Relaxed structures from a DFT study of an ordered monolayer of the thiol C11H22S (R-SH → RS* + ½ H2, R = undec-10-enyl) on bare Ru(0001)

They can include metastable forms, forms that only their symmetry keeps from distorting, and reference structures, such as a clean host or a free molecule. Many lattices were held, and may come from another functional. Learned potentials proposed many of the starting structures, and made any amorphous part.

A slab (11 C, 21 H, 12 Ru and 1 S atoms), relaxed in rev-vdW-DF2 with the first 6 atoms held:
45
Lattice="-4.0455 -2.3357 0 0 -4.6713 0 0 0 42" pbc="T T F"
Ru -2.697 -3.114 1
Ru 0 -3.114 1
Ru -1.349 -0.779 1
Ru -1.349 -3.893 3.126
Ru -2.697 -1.557 3.126
Ru 0 -1.557 3.126
Ru -1.348 -0.779 5.246
Ru -2.696 -3.117 5.267
Ru -0.001 -3.113 5.266
Ru -2.679 -1.548 7.325
Ru -4.038 -3.897 7.351
Ru -1.347 -3.884 7.352
S -1.373 -5.463 9.091
H -3.108 -5.422 10.73
H -2.206 -2.298 10.743
C -2.099 -5.871 10.75
C -1.265 -5.376 11.92
H -1.143 -4.278 11.854
H -0.246 -1.134 11.858
C -1.905 -5.751 13.26
H -2.93 -5.333 13.306
H -2.026 -2.18 13.31
H -0.992 -4.173 14.428
H -0.081 -1.017 14.428
C -1.108 -5.274 14.474
C -1.754 -5.661 15.804
H -2.782 -5.248 15.847
H -1.872 -2.091 15.847
C -0.964 -5.186 17.022
H -0.839 -4.086 16.972
H -3.984 -3.27 16.982
C -1.612 -5.557 18.356
H -2.637 -5.138 18.397
H -1.734 -1.986 18.415
H -0.682 -3.965 19.484
H -3.836 -3.153 19.53
C -0.812 -5.063 19.56
C -1.457 -5.4 20.913
H -2.493 -5.006 20.918
H -1.538 -1.824 21.035
C -0.693 -4.799 22.054
H -0.659 -3.702 22.063
H -0.041 -1.891 23.047
C -0.038 -0.798 23.006
H -3.521 -2.617 23.787

A slab (11 C, 21 H, 12 Ru and 1 S atoms), relaxed in rev-vdW-DF2 with the first 6 atoms held:
45
Lattice="-4.0455 -2.3357 0 0 -4.6713 0 0 0 42" pbc="T T F"
Ru -2.697 -3.114 1
Ru 0 -3.114 1
Ru -1.349 -0.779 1
Ru -1.349 -3.893 3.126
Ru -2.697 -1.557 3.126
Ru 0 -1.557 3.126
Ru -4.043 -5.454 5.246
Ru -2.698 -3.119 5.267
Ru -1.344 -0.782 5.268
Ru -2.7 -6.226 7.335
Ru -1.344 -3.894 7.34
Ru -4.043 -3.886 7.351
S -4.04 -5.545 9.092
H -3.976 -2.696 10.61
C -3.928 -6.279 10.79
H -1.788 -1.544 10.924
H -0.787 -3.623 11.333
C -2.658 -5.888 11.522
H -2.594 -4.787 11.596
H -2.68 -2.942 12.823
C -2.63 -1.841 12.919
H -0.489 -1.788 13.266
H -3.546 -6.219 13.466
C -1.42 -1.474 13.774
H -1.361 -5.044 13.87
H -1.555 -3.209 15.058
C -1.508 -2.107 15.163
H -2.472 -1.813 15.623
H -3.451 -4.385 15.712
C -0.384 -1.746 16.131
H -0.337 -0.646 16.246
H -0.573 -3.488 17.402
C -0.587 -2.385 17.505
H -1.603 -2.132 17.867
H -2.589 -4.497 18.22
C -3.62 -4.287 18.561
H -3.687 -3.189 18.681
H -3.613 -6.031 19.868
C -3.859 -4.956 19.925
H -0.896 -2.567 20.148
C -3.095 -4.312 21.041
H -3.317 -3.249 21.207
H -1.953 -1.302 21.708
C -2.197 -4.914 21.825
H -1.67 -4.375 22.616

A slab (11 C, 21 H, 12 Ru and 1 S atoms), relaxed in rev-vdW-DF2 with the first 6 atoms held:
45
Lattice="-4.0455 -2.3357 0 0 -4.6713 0 0 0 42" pbc="T T F"
Ru -2.697 -3.114 1
Ru 0 -3.114 1
Ru -1.349 -0.779 1
Ru -1.349 -3.893 3.126
Ru -2.697 -1.557 3.126
Ru 0 -1.557 3.126
Ru -4.036 -5.449 5.257
Ru -1.342 -5.445 5.257
Ru -2.693 -3.114 5.273
Ru -4.022 -3.881 7.344
Ru -1.337 -3.863 7.35
Ru -2.666 -1.564 7.347
S -1.482 -2.409 9.175
H -2.483 -4.021 10.675
C -2.375 -2.926 10.739
H -3.376 -2.469 10.677
H -0.584 -2.918 11.945
H -1.466 -1.384 11.947
C -1.603 -2.483 11.971
H -2.438 -3.986 13.293
C -2.302 -2.887 13.272
H -3.322 -2.455 13.294
H -0.514 -2.876 14.491
C -1.534 -2.444 14.518
H -1.395 -1.345 14.49
C -2.216 -2.834 15.829
H -2.35 -3.934 15.864
H -3.238 -2.405 15.854
H -0.423 -2.806 17.042
H -1.303 -1.275 17.019
C -1.443 -2.374 17.065
H -2.249 -3.839 18.445
C -2.119 -2.74 18.386
H -3.142 -2.314 18.408
H -1.202 -1.152 19.534
H -0.319 -2.679 19.592
C -1.339 -2.249 19.605
C -2.009 -2.587 20.946
H -3.044 -2.193 20.933
H -2.093 -3.682 21.064
C -1.264 -1.99 22.101
H -1.228 -0.893 22.112
H -0.635 -3.755 23.104
C -0.629 -2.662 23.064
H -0.081 -2.148 23.856

A slab (22 C, 42 H, 28 Ru and 2 S atoms), relaxed in rev-vdW-DF2 with the first 14 atoms held:
94
Lattice="-9.4395 2.3357 0 0 -4.6713 0 0 0 42" pbc="T T F"
Ru -5.394 -3.114 1
Ru -2.697 -3.114 1
Ru 0 -3.114 1
Ru -6.742 -0.779 1
Ru -4.045 -0.779 1
Ru -1.349 -0.779 1
Ru -8.091 1.557 1
Ru -1.349 -3.893 3.126
Ru -8.091 -1.557 3.126
Ru -5.394 -1.557 3.126
Ru -2.697 -1.557 3.126
Ru 0 -1.557 3.126
Ru -6.742 0.779 3.126
Ru -4.045 0.779 3.126
Ru -2.694 -3.118 5.243
Ru -5.4 -3.106 5.261
Ru 0.001 -3.129 5.282
Ru -6.749 -0.778 5.271
Ru -4.058 -0.777 5.269
Ru -1.342 -0.772 5.281
Ru -8.085 1.556 5.262
Ru -5.407 -1.559 7.327
Ru -2.707 -1.557 7.341
Ru -9.426 0.812 7.312
Ru -4.08 0.752 7.348
Ru -1.328 -3.92 7.374
Ru -8.088 -1.541 7.388
Ru -6.747 0.776 7.373
S -2.749 -3.118 9.036
S -7.347 -0.398 9.333
H -0.023 -1.451 9.564
C -8.787 0.324 10.258
H -4.193 -1.159 10.549
H -9.358 -0.546 10.626
C -3.016 -2.943 10.85
H -5.154 -2.598 10.904
H -7.824 -2.553 10.965
H -2.085 -2.496 11.233
C -4.22 -2.072 11.175
H -3.114 0.705 11.251
C -8.361 1.25 11.389
H -0.86 -0.135 11.5
H -7.649 0.727 12.055
C -0.144 -0.624 12.191
H -5.369 0.111 12.457
H -0.669 -1.513 12.592
C -4.2 -1.699 12.66
H -6.311 -1.302 12.947
H -3.237 -1.2 12.889
H -8.757 -1.115 12.978
C -5.342 -0.788 13.103
H -4.212 -2.62 13.275
C -9.269 -2.021 13.355
H -1.796 -3.454 13.455
H -8.552 -2.512 14.04
C -1.081 -3.953 14.137
H -1.596 -0.195 14.495
H -6.397 1.421 14.453
C -5.194 -0.375 14.567
H -4.222 0.14 14.699
H -0.269 -2.131 14.98
H -7.281 -0.012 14.995
C -6.315 0.519 15.091
H -5.137 -1.285 15.196
C -0.8 -3.039 15.328
H -2.748 -2.094 15.391
H -0.108 -3.545 16.028
C -2.064 -2.627 16.081
H -2.609 -3.535 16.404
H -7.499 -2.064 16.52
C -6.108 0.939 16.547
H -5.183 -3.129 16.63
H -1.228 -0.843 16.976
H -8.192 1.073 17.067
C -7.289 1.71 17.133
H -5.937 0.036 17.165
C -1.778 -1.748 17.297
H -3.709 -0.791 17.334
H -1.102 -2.286 17.989
C -3.05 -1.325 18.047
H -3.605 -2.22 18.383
C -7.083 -2.544 18.598
H -6.35 -1.721 18.674
H -2.217 0.49 18.998
H -6.634 1.268 19.137
C -2.757 -0.44 19.221
H -9.185 1.779 19.165
C -8.369 -2.167 19.273
C -8.589 -1.058 19.984
H -7.808 -0.31 20.138
H -0.115 -3.2 20.459
C -3.071 -0.719 20.489
H -3.599 -1.64 20.755
H -2.815 -0.042 21.306

A slab (22 C, 42 H, 28 Ru and 2 S atoms), relaxed in rev-vdW-DF2 with the first 14 atoms held:
94
Lattice="-5.394 -4.6713 0 1.3485 -7.007 0 0 0 42" pbc="T T F"
Ru -4.045 -10.121 1
Ru -2.697 -7.786 1
Ru 0 -7.786 1
Ru -4.045 -5.45 1
Ru -1.348 -5.45 1
Ru -2.697 -3.114 1
Ru 0 -3.114 1
Ru -4.045 -8.564 3.126
Ru -1.348 -8.564 3.126
Ru -2.697 -6.228 3.126
Ru 0 -6.228 3.126
Ru -4.045 -3.893 3.126
Ru -1.348 -3.893 3.126
Ru 0 -1.557 3.126
Ru -4.045 -10.12 5.26
Ru -2.691 -7.777 5.274
Ru 0.015 -7.791 5.261
Ru -4.053 -5.459 5.269
Ru -1.348 -5.449 5.25
Ru -2.692 -3.123 5.275
Ru -0.006 -3.104 5.272
Ru 0.004 -6.259 7.332
Ru 0.002 -1.555 7.339
Ru -1.327 -8.588 7.362
Ru -4.035 -8.534 7.361
Ru -2.736 -6.221 7.359
Ru -4.086 -3.903 7.365
Ru -1.315 -3.864 7.366
S -1.319 -5.493 9.046
S -2.706 -9.33 9.113
H -0.322 -7.946 10.391
H 1.016 -6.817 10.364
C -0.892 -5.902 10.797
C 0.085 -7.059 10.91
C -2.728 -9.266 10.983
H -2.443 -8.236 11.25
H -0.483 -4.971 11.226
H -3.455 -4.298 11.195
H -2.128 -3.141 11.181
H -3.778 -9.421 11.276
H -1.849 -6.116 11.302
C -3.146 -3.307 11.576
H -4.433 -5.958 12.115
H -0.38 -2.425 12.137
C 0.369 -7.362 12.38
C 0 -1.503 12.617
H -0.584 -7.584 12.898
H 0.755 -6.449 12.874
C -3.118 -3.323 13.116
H -1.185 -4.276 13.238
H -2.54 -5.397 13.276
H -2.793 -10.475 13.508
H -1.442 -9.345 13.495
C -2.197 -4.419 13.661
H -4.583 -8.496 14.015
H -3.229 -7.368 13.987
C 0.222 -1.738 14.108
C -4.216 -7.549 14.456
H -4.799 -5.474 14.568
H -0.755 -1.928 14.591
H -0.137 -5.472 15.128
H -1.489 -6.594 15.171
C -2.073 -4.513 15.184
C -1.124 -5.641 15.599
H -3.068 -4.672 15.642
H -1.709 -3.552 15.591
H -2.111 -8.657 15.927
H -3.458 -9.789 16.011
C -4.051 -7.702 15.967
C -3.1 -8.817 16.396
H -3.692 -6.743 16.385
H 0.351 -3.196 16.428
H -0.325 -7.893 16.956
H 1.016 -6.755 16.984
C -0.931 -5.818 17.107
C 0.029 -6.964 17.438
H -1.912 -5.994 17.589
H -0.553 -4.878 17.552
H -2.339 -2.926 17.747
C -2.931 -8.885 17.919
H -2.652 -7.872 18.27
H -3.898 -9.105 18.403
C -3.234 -2.852 18.378
H -4.575 -5.864 18.567
C 0.23 -7.21 18.938
C -0.067 -1.241 19.213
H -0.719 -7.499 19.424
H 0.533 -6.252 19.405
C -3.28 -3.581 19.495
H -2.455 -4.239 19.778
H -2.783 -10.551 20.18
C -0.117 -2.169 20.172
H -4.689 -7.545 20.327
H -0.976 -2.255 20.843

A slab (22 C, 42 H, 28 Ru and 2 S atoms), relaxed in rev-vdW-DF2 with the first 14 atoms held:
94
Lattice="-9.4395 2.3357 0 0 -4.6713 0 0 0 42" pbc="T T F"
Ru -5.394 -3.114 1
Ru -2.697 -3.114 1
Ru 0 -3.114 1
Ru -6.742 -0.779 1
Ru -4.045 -0.779 1
Ru -1.349 -0.779 1
Ru -8.091 1.557 1
Ru -1.349 -3.893 3.126
Ru -8.091 -1.557 3.126
Ru -5.394 -1.557 3.126
Ru -2.697 -1.557 3.126
Ru 0 -1.557 3.126
Ru -6.742 0.779 3.126
Ru -4.045 0.779 3.126
Ru -5.4 -3.105 5.249
Ru -2.692 -3.12 5.246
Ru 0 -3.127 5.277
Ru -6.749 -0.78 5.269
Ru -4.056 -0.78 5.272
Ru -1.345 -0.775 5.293
Ru -8.087 1.556 5.264
Ru -5.408 -1.566 7.327
Ru -9.425 0.808 7.317
Ru -4.061 0.77 7.327
Ru -1.331 -3.92 7.381
Ru -2.714 -1.552 7.358
Ru -8.099 -1.542 7.386
Ru -6.731 0.767 7.365
S -2.735 -3.189 9.091
S -7.301 -0.427 9.322
H -9.422 0.827 9.615
C -8.592 0.503 10.288
H -3.673 -0.232 10.441
H -5.284 -2.899 10.477
H -8.088 1.423 10.633
C -3.371 0.795 10.703
H -0.19 -3.564 11.034
C -4.528 -3.068 11.267
H -2.513 -3.911 11.391
C -9.147 -0.319 11.44
H -4.166 -2.073 11.587
H -1.56 -1.558 11.618
H -8.313 -0.661 12.084
H -5.66 -0.043 12.083
C -0.709 -1.844 12.268
C -5.163 0.872 12.456
H -6.975 -2.613 12.566
H -0.234 -0.895 12.584
H -4.366 0.533 13.148
H -1.671 -3.546 13.213
C -6.164 -2.952 13.241
C -1.231 -2.574 13.507
H -5.663 -2.033 13.601
H -3.089 -1.468 13.597
H -7.276 0.057 14.071
H -0.381 -2.819 14.173
C -2.27 -1.763 14.283
C -6.763 0.97 14.432
H -8.566 -2.52 14.615
H -1.808 -0.818 14.628
H -3.37 -3.423 15.133
H -5.941 0.615 15.085
C -7.737 1.803 15.264
C -2.86 -2.505 15.482
H -7.226 -1.953 15.622
H -4.667 -1.322 15.651
H -2.036 -2.846 16.14
H -8.781 0.106 16.112
C -3.834 -1.657 16.301
C -8.315 1.047 16.461
H -3.319 -0.735 16.632
H -0.727 -0.176 16.573
H -7.491 0.75 17.14
H -4.993 -3.259 17.191
C -9.342 1.858 17.248
C -4.398 -2.386 17.52
H -8.877 -1.875 17.603
H -6.107 -1.069 17.863
H -3.559 -2.791 18.119
H -0.938 -2.181 18.087
C -5.254 -1.492 18.426
C -0.486 -1.236 18.45
H -2.351 -0.062 18.56
H -4.633 -0.63 18.743
H -9.115 0.811 19.143
C -1.522 -0.435 19.178
H -7.768 -1.543 19.641
C -5.749 -2.202 19.651
C -6.993 -2.141 20.132
H -5.001 -2.804 20.186
C -1.505 -0.132 20.478
H -2.291 0.472 20.937
H -7.281 -2.671 21.042
H -0.699 -0.477 21.132

A slab (11 C, 21 H, 16 Ru and 1 S atoms), relaxed in rev-vdW-DF2 with the first 8 atoms held:
49
Lattice="-5.394 0 0 0 -4.6713 0 0 0 42" pbc="T T F"
Ru -2.697 -3.114 1
Ru 0 -3.114 1
Ru -4.045 -0.779 1
Ru -1.349 -0.779 1
Ru -4.045 -3.893 3.126
Ru -1.349 -3.893 3.126
Ru -2.697 -1.557 3.126
Ru 0 -1.557 3.126
Ru -1.348 -0.781 5.24
Ru -5.391 -3.116 5.265
Ru -2.698 -3.11 5.268
Ru -4.045 -0.783 5.28
Ru -4.048 -3.866 7.317
Ru -1.349 -3.899 7.335
Ru -5.367 -1.584 7.368
Ru -2.726 -1.586 7.37
S -1.317 -0.759 9.057
H -5.312 -3.242 10.328
H -4.301 -4.648 10.662
C -1.025 -0.346 10.84
C -5.207 -4.112 11.005
H -1.954 -4.524 11.171
H -0.921 -1.304 11.377
H -3.96 -1.827 11.991
H -2.931 -3.2 12.386
C -5.051 -3.644 12.455
C -3.872 -2.694 12.673
H -0.588 -3.136 12.771
H -4.949 -4.518 13.125
H -2.651 -0.402 13.714
C -3.767 -2.215 14.122
H -1.646 -1.797 14.108
H -4.707 -1.7 14.4
C -2.586 -1.281 14.384
H -3.7 -3.091 14.796
H -1.345 -3.693 15.432
C -2.494 -0.811 15.836
H -0.359 -0.428 15.829
C -1.294 -4.574 16.1
H -3.421 -0.274 16.115
H -2.448 -1.692 16.505
H -0.033 -2.296 17.071
C -1.213 -4.101 17.557
H -2.182 -3.629 17.811
C -0.11 -3.114 17.8
H -1.104 -0.294 18.237
C -4.64 -3.148 18.818
H -3.881 -2.372 18.948
H -4.669 -3.944 19.569

A slab (11 C, 21 H, 16 Ru and 1 S atoms), relaxed in rev-vdW-DF2 with the first 8 atoms held:
49
Lattice="2.697 4.6713 0 -2.697 4.6713 0 0 0 42" pbc="T T F"
Ru 0 1.557 1
Ru -1.348 3.893 1
Ru 1.348 3.893 1
Ru 0 6.228 1
Ru 0 3.114 3.126
Ru -1.349 5.45 3.126
Ru 1.348 5.45 3.126
Ru 0 7.786 3.126
Ru 0.001 1.557 5.258
Ru -1.354 3.882 5.265
Ru 1.342 3.896 5.272
Ru 0.005 6.238 5.265
Ru -1.359 5.457 7.301
Ru 0.017 7.772 7.32
Ru -0.007 3.133 7.377
Ru 1.33 5.447 7.37
S 0.692 4.284 9.317
H -1.52 5.388 9.622
C -0.662 5.11 10.282
H 0.1 7.119 10.282
H -1.036 4.334 10.975
C -0.139 6.33 11.023
H 0.575 2.349 11.547
H 0.814 6.081 11.529
H 2.109 4.261 11.956
C -1.148 6.851 12.049
C 1.998 3.474 12.727
H -1.326 6.073 12.817
H 0.308 8.002 13.168
H 0.019 4.056 13.381
H 1.492 6.061 13.698
C 1.034 3.948 13.815
C 1.446 5.267 14.468
H 0.946 3.165 14.593
H -0.218 0.502 14.859
H -0.521 5.771 15.217
H -1.821 3.165 15.441
C 0.517 5.706 15.599
C 0.912 7.048 16.216
H 0.5 4.93 16.388
H -0.733 2.335 16.558
H -1.034 7.452 17.063
H -2.392 4.967 17.237
C 0.023 7.452 17.401
C -2.329 4.132 17.949
H 0.1 6.69 18.197
C -1.94 4.381 19.201
H -1.695 5.392 19.535
H -1.856 3.58 19.942

A slab (11 C, 21 H, 16 Ru and 1 S atoms), relaxed in rev-vdW-DF2 with the first 8 atoms held:
49
Lattice="-5.394 0 0 0 -4.6713 0 0 0 42" pbc="T T F"
Ru -2.697 -3.114 1
Ru 0 -3.114 1
Ru -4.045 -0.779 1
Ru -1.349 -0.779 1
Ru -4.045 -3.893 3.126
Ru -1.349 -3.893 3.126
Ru -2.697 -1.557 3.126
Ru 0 -1.557 3.126
Ru -5.392 -3.12 5.262
Ru -2.702 -3.127 5.252
Ru -4.044 -0.781 5.267
Ru -1.355 -0.78 5.255
Ru -4.057 -3.885 7.311
Ru -5.382 -1.575 7.319
Ru -1.355 -3.93 7.368
Ru -2.682 -1.556 7.377
H -5.262 -1.708 9.341
S -2.026 -0.406 9.341
C -0.48 -1.112 10.085
H -5.246 -0.248 10.361
H -1.349 -2.892 10.949
H -4.221 -3.07 10.989
C -0.715 -2.043 11.265
C -4.759 -2.536 11.8
H -4.125 -1.662 12.042
H -1.271 -1.506 12.058
H -2.976 -4.446 12.712
H -0.097 -4.318 12.8
C -4.861 -3.438 13.028
C -3.491 -3.898 13.527
H -2.861 -3.011 13.732
H -5.387 -2.896 13.839
H -1.685 -1.137 14.426
H -4.193 -0.984 14.581
C -3.551 -0.104 14.778
C -2.173 -0.57 15.245
H -1.528 -4.36 15.421
H -4.048 -4.217 15.596
H -0.371 -2.463 16.031
H -2.86 -2.312 16.341
C -2.2 -1.438 16.503
C -0.8 -1.924 16.901
H -0.136 -1.06 17.085
H -2.651 -0.872 17.34
H -1.539 -3.638 18.09
C -0.788 -2.836 18.091
C -5.336 -2.742 19.121
H -4.577 -1.955 19.166
H -5.369 -3.446 19.955
